Relaxed structures from a DFT study of B on C's site in SiC (F-43m)

They can include metastable forms and reference structures, such as a clean host or a free molecule. Learned potentials proposed many of the starting structures, and made any amorphous part.

A periodic cell (BC127Si128, net moment 1 μB), relaxed in DD-r2SCAN (15.3% exact exchange):
256
Lattice="-8.6887 8.6887 8.6887 8.6887 -8.6887 8.6887 8.6887 8.6887 -8.6887" pbc="T T T"
Si 8.686 8.69 -8.687
C 7.602 7.603 -7.602
Si 8.687 6.518 -6.515
Si 6.515 8.69 -6.515
C 7.602 5.431 -5.43
C 5.43 7.604 -5.43
Si 4.345 4.345 -4.343
Si 8.688 4.345 -4.344
Si 6.515 6.518 -4.344
Si 4.342 8.69 -4.344
C 3.258 3.258 -3.257
C 7.602 3.259 -3.258
C 11.949 3.262 -3.257
C 5.43 5.431 -3.258
C 9.774 5.431 -3.258
C 3.257 7.603 -3.258
C 7.601 7.603 -3.258
C 5.428 9.776 -3.256
Si 4.345 2.174 -2.174
Si 8.69 2.175 -2.173
Si 13.033 2.173 -2.171
Si 2.171 4.345 -2.172
Si 6.515 4.345 -2.174
Si 10.861 4.346 -2.171
Si 4.344 6.518 -2.172
Si 8.687 6.517 -2.172
Si 6.516 8.69 -2.171
Si 4.341 10.86 -2.169
C 7.603 1.09 -1.084
C 11.947 1.086 -1.086
C 1.085 3.258 -1.085
C 5.429 3.258 -1.086
C 9.773 3.26 -1.087
C 3.258 5.431 -1.087
C 7.598 5.431 -1.089
C 1.085 7.602 -1.086
C 5.429 7.603 -1.086
C 3.255 9.772 -1.084
C 7.604 9.77 -1.081
C 5.432 11.917 -1.054
C 3.254 14.108 -1.084
Si 4.341 0.006 0.006
Si 8.688 0 0
Si 2.17 2.174 0.001
Si 6.516 2.174 -0.001
Si 10.858 2.171 -0.002
Si -0.002 4.345 0.002
Si 4.343 4.345 0
Si 8.682 4.345 -0.005
Si 13.031 4.344 0.002
Si 2.173 6.517 -0.001
Si 6.514 6.517 0
Si 10.858 6.516 0
Si 4.343 8.687 0.002
Si 8.689 8.686 0.002
Si 6.518 10.845 0.017
Si 2.171 10.86 0
Si 4.35 13.023 0.006
Si 2.165 15.207 0.006
C 7.603 -1.085 1.089
C 11.947 -1.087 1.087
C 1.085 1.086 1.086
C 5.43 1.087 1.087
C 9.772 1.085 1.086
C 14.117 1.082 1.083
C -1.089 3.26 1.088
C 3.257 3.258 1.086
C 7.599 3.258 1.085
C 11.941 3.256 1.083
C 1.089 5.431 1.083
C 5.428 5.43 1.086
C 9.763 5.43 1.076
C 3.258 7.602 1.087
C 7.6 7.601 1.087
C 1.086 9.776 1.086
C 5.43 9.764 1.097
C 3.256 11.945 1.089
C 1.084 14.118 1.087
Si 4.345 -2.174 2.173
Si 8.69 -2.174 2.175
Si 13.033 -2.171 2.174
Si 2.17 0.001 2.174
Si 6.516 -0.002 2.174
Si 10.858 -0.003 2.171
Si -0.003 2.174 2.175
Si 4.342 2.173 2.173
Si 8.683 2.17 2.17
Si 13.025 2.165 2.166
Si -2.178 4.349 2.178
Si 2.17 4.345 2.173
Si 6.514 4.344 2.172
Si 10.843 4.342 2.158
Si 0.006 6.523 2.166
Si 4.342 6.516 2.174
Si 8.685 6.515 2.17
Si 2.174 8.691 2.171
Si 6.515 8.683 2.178
Si 0.001 10.865 2.17
Si 4.345 10.858 2.175
Si -2.173 13.034 2.172
Si 2.173 13.033 2.174
C 14.114 3.245 3.246
C -1.074 5.434 3.246
C 11.913 5.429 3.23
C 3.258 -3.258 3.258
C 7.602 -3.259 3.259
C 11.949 -3.258 3.262
C 1.086 -1.086 3.258
C 5.429 -1.087 3.258
C 9.773 -1.087 3.26
C -1.088 1.087 3.26
C 3.257 1.085 3.258
C 7.599 1.084 3.258
C 11.941 1.082 3.257
C 1.084 3.259 3.26
C 5.429 3.258 3.258
C 9.767 3.254 3.255
C 3.256 5.43 3.259
C 7.6 5.43 3.258
C 1.089 7.607 3.257
C 5.429 7.599 3.262
C 9.77 7.604 3.257
C -1.083 9.781 3.255
C 3.258 9.776 3.26
C 7.601 9.773 3.261
C -3.259 11.948 3.258
C 1.087 11.95 3.259
Si 4.345 -4.343 4.345
Si 8.688 -4.344 4.346
Si 2.172 -2.172 4.345
Si 6.514 -2.174 4.345
Si 10.86 -2.172 4.346
Si -0.001 0.001 4.345
Si 4.343 -0.001 4.345
Si 8.682 -0.006 4.345
Si -2.176 2.176 4.349
Si 2.17 2.172 4.345
Si 6.514 2.171 4.345
Si 10.843 2.156 4.343
Si -0.005 4.348 4.349
Si 4.342 4.344 4.345
Si 8.685 4.341 4.342
Si 12.966 4.318 4.321
Si 2.17 6.517 4.345
Si 6.514 6.515 4.346
Si 10.852 6.511 4.334
Si -2.147 6.582 4.321
Si 0.015 8.706 4.343
Si 4.343 8.688 4.346
Si 8.686 8.688 4.344
Si -2.17 10.863 4.342
Si 2.177 10.867 4.345
Si 6.515 10.86 4.346
C 7.601 -5.43 5.432
C 5.43 -3.259 5.431
C 9.774 -3.258 5.432
C 3.259 -1.088 5.431
C 7.598 -1.09 5.431
C 1.09 1.08 5.431
C 5.428 1.086 5.431
C 9.762 1.075 5.431
C -1.07 3.241 5.435
C 11.913 3.228 5.43
C 3.256 3.258 5.431
C 7.6 3.258 5.43
B -3.215 5.386 5.39
C 1.084 5.432 5.432
C 5.429 5.43 5.43
C 9.771 5.429 5.429
C -1.057 7.636 5.43
C 3.257 7.603 5.431
C 7.601 7.602 5.431
C -3.258 9.777 5.429
C 1.096 9.786 5.431
C 5.429 9.775 5.432
Si 8.686 -6.515 6.518
Si 6.515 -4.344 6.519
Si 4.344 -2.173 6.518
Si 8.686 -2.173 6.518
Si 2.174 -0.003 6.518
Si 6.514 -0.001 6.517
Si 10.858 -0.001 6.517
Si 0.008 2.163 6.523
Si 4.343 2.173 6.516
Si 8.685 2.169 6.516
Si 2.17 4.344 6.518
Si 6.514 4.345 6.515
Si 10.852 4.334 6.511
Si 0 6.518 6.519
Si 4.342 6.516 6.516
Si 8.686 6.515 6.515
Si -2.163 8.696 6.511
Si 2.172 8.691 6.517
Si 6.515 8.688 6.517
Si -2.145 4.316 6.578
Si -4.391 6.561 6.555
C 7.601 -7.603 7.603
C 5.429 -5.43 7.604
C 3.257 -3.258 7.604
C 7.601 -3.259 7.604
C 1.085 -1.087 7.602
C 5.429 -1.086 7.604
C 3.258 1.086 7.602
C 7.6 1.087 7.602
C 1.09 3.255 7.608
C 5.429 3.262 7.6
C 9.77 3.256 7.604
C -1.057 5.428 7.635
C 3.257 5.431 7.603
C 7.601 5.431 7.602
C -7.603 7.602 7.601
C -3.249 7.605 7.604
C 1.088 7.604 7.605
C 5.429 7.601 7.602
C -5.431 9.774 7.601
Si 6.515 -6.516 8.691
Si 6.515 -2.171 8.691
Si 4.343 0.001 8.688
Si 8.689 0.002 8.687
Si 2.174 2.171 8.691
Si 6.515 2.178 8.684
Si 0.015 4.342 8.705
Si 4.343 4.345 8.688
Si 8.686 4.344 8.688
Si -2.163 6.509 8.695
Si 2.172 6.516 8.691
Si 6.515 6.516 8.689
Si 4.342 8.687 8.687
C 5.428 -3.257 9.777
C 3.256 -1.085 9.773
C 7.604 -1.082 9.771
C 1.086 1.085 9.776
C 5.43 1.097 9.765
C -1.083 3.254 9.781
C 3.258 3.26 9.776
C 7.601 3.261 9.774
C -3.258 5.429 9.776
C 1.096 5.43 9.786
C 5.429 5.431 9.775
C -5.43 7.601 9.773
Si 6.517 0.017 10.846
Si 4.341 -2.17 10.862
Si 2.171 0 10.86
Si 0.001 2.17 10.865
Si 4.344 2.175 10.859
Si -2.17 4.341 10.863
Si 2.177 4.345 10.867
C 5.431 -1.054 11.919
C 3.255 1.09 11.945
C -3.259 3.258 11.948
C 1.086 3.259 11.95
Si 4.349 0.008 13.023
Si 2.172 2.174 13.033
C 3.252 -1.081 14.108
C 1.083 1.088 14.118
Si 2.163 0.008 15.207

A periodic cell (BC127Si128, charge -1), relaxed in DD-r2SCAN (15.3% exact exchange):
256
Lattice="-8.6887 8.6887 8.6887 8.6887 -8.6887 8.6887 8.6887 8.6887 -8.6887" pbc="T T T"
Si 8.675 6.529 -6.503
C 7.578 5.433 -5.406
C 5.425 7.605 -5.427
Si 4.344 4.344 -4.343
Si 6.509 6.515 -4.337
Si 4.342 8.689 -4.343
C 7.6 3.257 -3.255
C 11.949 3.255 -3.254
C 9.774 5.43 -3.259
C 3.256 7.602 -3.257
C 7.598 7.605 -3.254
C 5.429 9.775 -3.257
C 5.421 5.431 -3.249
Si 4.344 2.173 -2.172
Si 8.687 2.172 -2.173
Si 13.032 2.172 -2.171
Si 2.171 4.343 -2.171
Si 6.515 4.344 -2.173
Si 10.859 4.344 -2.176
Si 4.34 6.516 -2.169
Si 8.688 6.516 -2.176
Si 2.171 8.69 -2.172
Si 6.515 8.689 -2.171
Si 4.342 10.861 -2.171
Si 2.171 13.032 -2.165
C 3.26 1.09 -1.089
C 7.603 1.087 -1.085
C 11.945 1.086 -1.084
C 1.085 3.258 -1.085
C 5.43 3.26 -1.085
C 9.774 3.259 -1.086
C 3.254 5.431 -1.083
C 7.602 5.43 -1.086
C 11.945 5.43 -1.086
C 1.085 7.603 -1.085
C 5.429 7.602 -1.084
C 9.773 7.602 -1.086
C 3.258 9.772 -1.087
Si 4.35 0.007 0.002
Si 8.687 -0.001 0.001
Si 13.033 0.001 0
Si 2.171 2.168 0.001
Si 6.518 2.176 0.001
Si 10.859 2.173 0
Si 15.203 2.171 0.001
Si 0 4.343 0.002
Si 4.342 4.344 0.001
Si 8.688 4.345 -0.001
Si 2.17 6.518 0.002
Si 6.516 6.516 0
Si 10.858 6.515 -0.001
Si -0.001 8.693 0.001
Si 4.344 8.689 0.001
Si 2.171 10.868 0
Si 6.514 10.86 0.001
Si 4.336 13.032 0
C 3.281 -1.063 1.084
C 7.601 -1.087 1.086
C 11.946 -1.087 1.087
C 16.267 -1.063 1.089
C 1.085 1.085 1.087
C 5.438 1.095 1.085
C 9.774 1.086 1.087
C 14.109 1.094 1.088
C -1.087 3.258 1.087
C 3.257 3.258 1.086
C 7.604 3.261 1.086
C 11.943 3.261 1.086
C 1.085 5.43 1.087
C 5.429 5.43 1.087
C 9.773 5.43 1.086
C -1.087 7.603 1.086
C 3.257 7.603 1.087
C 7.604 7.6 1.087
C 1.085 9.776 1.087
C 5.438 9.766 1.088
C 3.28 11.924 1.089
B 1.085 14.119 1.087
Si 4.336 -2.172 2.173
Si 8.686 -2.173 2.172
Si 13.036 -2.172 2.173
Si 2.172 -0.007 2.173
Si 6.514 0.001 2.173
Si 10.861 -0.001 2.172
Si 15.197 0.007 2.171
Si -0.001 2.168 2.173
Si 4.344 2.171 2.172
Si 8.688 2.173 2.173
Si 13.028 2.175 2.172
Si -2.173 4.344 2.172
Si 2.17 4.343 2.172
Si 6.516 4.345 2.173
Si 10.858 4.345 2.174
Si 0 6.518 2.172
Si 4.343 6.517 2.172
Si 8.688 6.515 2.174
Si -2.174 8.69 2.173
Si 2.171 8.693 2.173
Si 6.519 8.685 2.172
Si -0.002 10.868 2.173
Si 4.35 10.854 2.171
Si -2.166 13.032 2.173
Si 2.184 13.02 2.186
C 3.28 -3.261 3.282
C 7.601 -3.259 3.258
C 11.946 -3.258 3.258
C 1.082 -1.063 3.282
C 5.432 -1.085 3.26
C 9.774 -1.089 3.256
C -1.09 1.09 3.262
C 3.258 1.089 3.26
C 7.602 1.086 3.258
C 11.944 1.087 3.258
C 1.085 3.258 3.258
C 5.429 3.259 3.257
C 9.773 3.259 3.259
C -1.084 5.431 3.256
C 3.254 5.43 3.256
C 7.602 5.43 3.259
C -3.259 7.602 3.258
C 1.085 7.603 3.258
C 5.43 7.601 3.258
C 9.773 7.602 3.259
C -1.089 9.772 3.26
C 3.26 9.771 3.262
C -3.262 11.946 3.26
C 1.087 11.924 3.282
Si 8.687 -4.344 4.344
Si 2.171 -2.172 4.338
Si 6.514 -2.172 4.345
Si 10.861 -2.173 4.344
Si 4.342 -0.001 4.344
Si 8.688 -0.003 4.342
Si -2.174 2.173 4.345
Si 2.171 2.171 4.346
Si 6.515 2.172 4.344
Si 10.86 2.171 4.346
Si -4.345 4.344 4.346
Si -0.001 4.344 4.344
Si 4.34 4.345 4.341
Si 8.688 4.345 4.349
Si -2.17 6.516 4.342
Si 2.171 6.517 4.344
Si 6.515 6.516 4.346
Si -4.345 8.689 4.344
Si -0.001 8.69 4.346
Si 4.344 8.688 4.345
Si -2.173 10.862 4.344
Si -0.002 13.032 4.338
Si 4.35 -4.343 4.351
Si 0.001 0.006 4.352
Si 2.169 10.854 4.352
C 7.603 -5.43 5.431
C 11.945 -5.429 5.43
C 5.438 -3.259 5.439
C 9.774 -3.258 5.431
C 3.258 -1.085 5.434
C 7.602 -1.088 5.43
C 1.084 1.094 5.439
C 5.429 1.086 5.43
C 9.773 1.078 5.423
C -1.087 3.259 5.432
C 3.256 3.259 5.43
C 7.599 3.255 5.427
C 11.947 3.257 5.429
C -3.251 5.431 5.423
C 1.085 5.431 5.431
C 5.421 5.429 5.422
C 9.774 5.43 5.432
C -1.086 7.602 5.43
C 3.256 7.601 5.431
C 7.6 7.604 5.428
C -3.259 9.775 5.43
C 1.086 9.766 5.439
C 5.43 9.774 5.431
Si 8.688 -6.518 6.516
Si 6.518 -4.344 6.52
Si 4.344 -2.172 6.516
Si 8.688 -2.171 6.518
Si 2.171 0.001 6.516
Si 6.515 -0.001 6.517
Si -0.001 2.175 6.52
Si 4.342 2.172 6.517
Si 8.689 2.165 6.51
Si -2.174 4.344 6.516
Si 2.172 4.345 6.518
Si 6.509 4.346 6.51
Si -4.339 6.515 6.51
Si -0.002 6.516 6.518
Si 4.344 6.516 6.516
Si 8.687 6.517 6.524
Si -2.173 8.689 6.517
Si 2.171 8.686 6.52
Si 6.516 8.688 6.518
C 7.6 -7.6 7.602
C 5.43 -5.43 7.604
C 7.604 -3.258 7.606
C 5.429 -1.087 7.604
C -1.087 1.086 7.604
C 3.256 1.085 7.604
C 7.599 1.082 7.6
C 9.771 3.235 7.58
C -3.257 3.257 7.602
C 1.085 3.261 7.606
C 5.425 3.255 7.6
C -5.408 5.433 7.58
C -1.088 5.431 7.604
C 3.258 5.43 7.604
C 7.578 5.428 7.58
C -3.256 7.606 7.6
C 1.085 7.6 7.606
C 5.427 7.604 7.602
Si 4.342 -4.344 8.688
Si 6.516 -2.171 8.69
Si -0.001 -0.001 8.688
Si 4.34 -0.003 8.69
Si 2.172 2.173 8.69
Si 6.509 2.166 8.691
Si -0.002 4.345 8.69
Si 4.348 4.344 8.69
Si 8.675 4.331 8.676
Si -6.505 6.529 8.676
Si -2.178 6.516 8.689
Si 2.172 6.515 8.69
Si 6.522 6.517 8.689
Si 8.687 8.682 8.689
C 5.429 -3.258 9.775
C 3.254 -1.089 9.775
C 1.085 1.086 9.775
C 5.421 1.078 9.774
C 7.578 3.235 9.773
C -1.088 3.259 9.776
C 3.257 3.259 9.775
C -3.261 5.43 9.775
C 1.085 5.43 9.775
C 5.431 5.43 9.776
Si 4.342 -2.173 10.862
Si 2.17 -0.001 10.862
Si -0.002 2.173 10.861
Si 4.344 2.171 10.861
Si -2.178 4.344 10.861
Si 2.172 4.345 10.86
C 5.429 -5.429 11.947
C 3.256 -3.258 11.948
C -1.086 1.085 11.947
C 3.256 1.086 11.946
C 1.085 3.261 11.945
C -3.256 3.255 11.95
Si 2.171 -2.172 13.038
Si -0.001 0.001 13.034
Si -2.173 2.172 13.034
Si 2.171 2.175 13.03
C 3.26 -1.083 14.116
C 1.086 1.094 14.111
Si 2.169 0.007 15.199
C 1.088 -1.063 16.268

A periodic cell (BC127Si128, charge +1, net moment 2 μB), relaxed in r2SCAN:
256
Lattice="-8.7134 8.7134 8.7134 8.7134 -8.7134 8.7134 8.7134 8.7134 -8.7134" pbc="T T T"
C 7.621 7.624 -7.622
Si 8.694 6.538 -6.516
C 7.616 5.444 -5.438
C 11.979 5.445 -5.443
C 5.444 7.623 -5.445
C 9.8 7.624 -5.443
Si 4.355 4.357 -4.357
Si 8.711 4.357 -4.352
Si 13.069 4.355 -4.351
Si 6.529 6.535 -4.351
Si 10.89 6.535 -4.351
Si 4.355 8.71 -4.356
Si 8.709 8.716 -4.351
C 3.266 3.268 -3.268
C 7.624 3.27 -3.266
C 11.98 3.267 -3.266
C 5.443 5.445 -3.265
C 9.802 5.447 -3.266
C 3.266 7.623 -3.267
C 7.623 7.624 -3.266
C 5.446 9.8 -3.268
Si 4.359 2.181 -2.182
Si 8.718 2.185 -2.179
Si 13.068 2.178 -2.176
Si 2.178 4.356 -2.178
Si 6.534 4.357 -2.178
Si 10.892 4.358 -2.177
Si 4.355 6.534 -2.177
Si 8.712 6.534 -2.176
Si 2.176 8.708 -2.178
Si 6.534 8.71 -2.177
Si 4.355 10.88 -2.177
C 3.268 1.09 -1.09
C 7.634 1.1 -1.089
C 11.98 1.089 -1.088
C 1.089 3.267 -1.089
C 5.445 3.268 -1.089
C 9.805 3.271 -1.088
C 3.267 5.446 -1.089
C 7.623 5.446 -1.088
C 1.088 7.623 -1.089
C 5.445 7.623 -1.088
C 3.265 9.8 -1.088
C 7.625 9.8 -1.09
C 5.453 11.971 -1.095
Si 8.714 0.002 -0.002
Si 13.067 0 0
Si 17.414 0.011 0.01
Si 2.179 2.181 -0.001
Si 6.536 2.18 -0.002
Si 10.892 2.18 0
Si 0 4.358 -0.001
Si 4.356 4.356 -0.001
Si 8.714 4.358 0
Si 2.179 6.534 -0.001
Si 6.534 6.533 0
Si 4.356 8.708 0.002
Si 2.173 10.876 0.006
Si 6.544 10.879 0.01
Si 4.383 13.008 0.062
Si 2.118 15.28 0.062
C 3.274 -1.08 1.099
C 7.624 -1.088 1.09
C 11.98 -1.09 1.089
C 1.088 1.09 1.09
C 5.446 1.091 1.09
C 9.803 1.09 1.09
C 14.158 1.089 1.089
C -1.09 3.267 1.088
C 3.267 3.267 1.089
C 7.624 3.269 1.09
C 11.98 3.268 1.09
C 1.091 5.445 1.086
C 5.445 5.446 1.09
C 9.802 5.446 1.09
C -1.089 7.623 1.087
C 3.267 7.623 1.09
C 7.623 7.624 1.09
C 1.085 9.797 1.093
C 5.444 9.8 1.092
C 3.26 11.956 1.114
C 1.067 14.152 1.111
Si 4.355 -2.18 2.19
Si 13.067 -2.179 2.179
Si 2.168 0.012 2.192
Si 6.533 -0.001 2.177
Si 10.888 -0.003 2.176
Si 15.242 0.002 2.182
Si -0.004 2.183 2.181
Si 4.355 2.18 2.177
Si 8.71 2.176 2.174
Si 13.069 2.18 2.177
Si -2.177 4.359 2.177
Si 2.178 4.358 2.178
Si 6.531 4.354 2.176
Si 10.892 4.358 2.177
Si 0.005 6.536 2.173
Si 4.355 6.533 2.179
Si 8.714 6.535 2.177
Si 2.177 8.709 2.181
Si 6.536 8.708 2.182
Si -0.002 10.891 2.18
Si 4.358 10.872 2.199
Si 2.173 13.065 2.194
C 7.625 -3.266 3.27
C 11.979 -3.267 3.267
C 5.446 -1.088 3.27
C 9.801 -1.09 3.268
C -1.09 1.089 3.268
C 3.268 1.091 3.27
C 7.623 1.089 3.268
C 11.982 1.087 3.266
C -3.267 3.267 3.266
C 1.089 3.267 3.267
C 5.444 3.268 3.268
C 9.802 3.267 3.267
C -1.08 5.446 3.257
C 3.266 5.445 3.268
C 7.621 5.448 3.266
C 1.09 7.623 3.267
C 5.444 7.623 3.269
C -1.089 9.804 3.266
C 3.265 9.794 3.277
C 1.085 11.978 3.273
C 5.444 11.979 3.271
Si 10.881 2.165 4.346
Si 8.7 4.347 4.346
Si -2.161 6.544 4.338
Si 8.715 -4.359 4.36
Si 6.533 -2.18 4.36
Si 10.891 -2.18 4.357
Si 4.354 0 4.36
Si 8.709 -0.006 4.355
Si -2.181 2.18 4.358
Si 2.175 2.182 4.36
Si 6.529 2.175 4.355
Si -4.352 4.365 4.352
Si 0 4.359 4.355
Si 4.354 4.357 4.357
Si 2.177 6.535 4.357
Si 6.531 6.534 4.358
Si 0.004 8.717 4.354
Si 4.356 8.708 4.363
Si -2.176 10.897 4.353
Si 2.177 10.89 4.362
Si 6.536 10.888 4.363
C 7.623 -5.446 5.447
C 5.445 -3.268 5.447
C 9.802 -3.267 5.446
C 3.266 -1.089 5.447
C 7.622 -1.09 5.447
C 1.088 1.089 5.447
C 5.444 1.089 5.447
C 9.8 1.087 5.446
C -1.089 3.267 5.445
C 3.266 3.268 5.447
C 7.621 3.266 5.447
C 11.987 3.258 5.438
C 1.088 5.446 5.446
C 5.444 5.445 5.446
C -3.238 5.451 5.414
C 9.793 5.453 5.438
C -1.083 7.63 5.441
C 3.266 7.622 5.449
C 7.621 7.625 5.446
C -3.263 9.811 5.44
C 1.09 9.804 5.447
C 5.444 9.802 5.448
Si 8.714 -6.534 6.536
Si 6.534 -4.356 6.537
Si 4.355 -2.179 6.537
Si 8.712 -2.18 6.536
Si 2.177 0.001 6.537
Si 6.529 -0.005 6.535
Si 0 2.18 6.536
Si 4.354 2.178 6.536
Si 8.694 2.159 6.532
Si 10.831 4.295 6.505
Si -2.176 4.365 6.53
Si 2.176 4.358 6.535
Si 6.529 4.356 6.535
Si 0 6.539 6.532
Si 4.354 6.534 6.536
Si 8.702 6.534 6.537
Si -4.311 6.587 6.484
Si -6.528 8.719 6.529
Si -2.161 8.733 6.527
Si 2.177 8.714 6.536
Si 6.531 8.713 6.537
C 7.621 -7.622 7.623
C 5.445 -5.446 7.625
C 3.267 -3.267 7.625
C 7.623 -3.268 7.625
C 1.088 -1.089 7.625
C 5.443 -1.091 7.625
C 3.266 1.09 7.625
C 7.616 1.081 7.626
C 9.78 3.245 7.632
C 1.087 3.268 7.624
C 5.444 3.268 7.624
C -1.09 5.447 7.623
C 3.266 5.446 7.624
C 7.621 5.445 7.626
B -5.416 5.473 7.597
C 1.088 7.625 7.625
C 5.444 7.624 7.625
C -3.237 7.657 7.619
Si 6.531 -6.532 8.716
Si 4.356 -4.356 8.715
Si 2.178 -2.178 8.715
Si 6.534 -2.179 8.713
Si 0.002 -0.003 8.716
Si 4.355 0.001 8.713
Si 8.711 -0.004 8.714
Si 2.178 2.18 8.713
Si 6.53 2.177 8.714
Si 0 4.358 8.712
Si 4.354 4.358 8.712
Si 8.698 4.352 8.718
Si -2.176 6.54 8.705
Si 2.176 6.535 8.713
Si 6.529 6.535 8.715
Si -4.352 8.719 8.706
C 5.445 -3.267 9.803
C 3.266 -1.088 9.803
C 1.088 1.09 9.802
C 5.444 1.091 9.801
C -1.09 3.267 9.803
C 3.266 3.271 9.799
C 7.619 3.265 9.805
C 1.087 5.446 9.802
C 5.444 5.447 9.803
C -3.261 5.452 9.812
Si 4.359 -2.175 10.89
Si 2.18 0.003 10.89
Si 6.537 0.004 10.887
Si 0.003 2.176 10.895
Si 4.356 2.185 10.886
Si -2.169 4.347 10.905
Si 2.178 4.358 10.891
Si 6.53 4.357 10.893
Si 0 6.535 10.89
C 3.268 -3.266 11.981
C 1.088 -1.088 11.98
C 5.45 -1.083 11.973
C -1.09 1.089 11.982
C 3.267 1.101 11.97
C 1.088 3.269 11.981
C 5.444 3.27 11.98
Si 2.186 -2.172 13.065
Si 0.001 -0.001 13.071
Si 4.364 0.02 13.05
Si 2.18 2.181 13.068
C 3.271 -1.055 14.126
C 1.088 1.091 14.158
C 1.08 -1.081 16.331
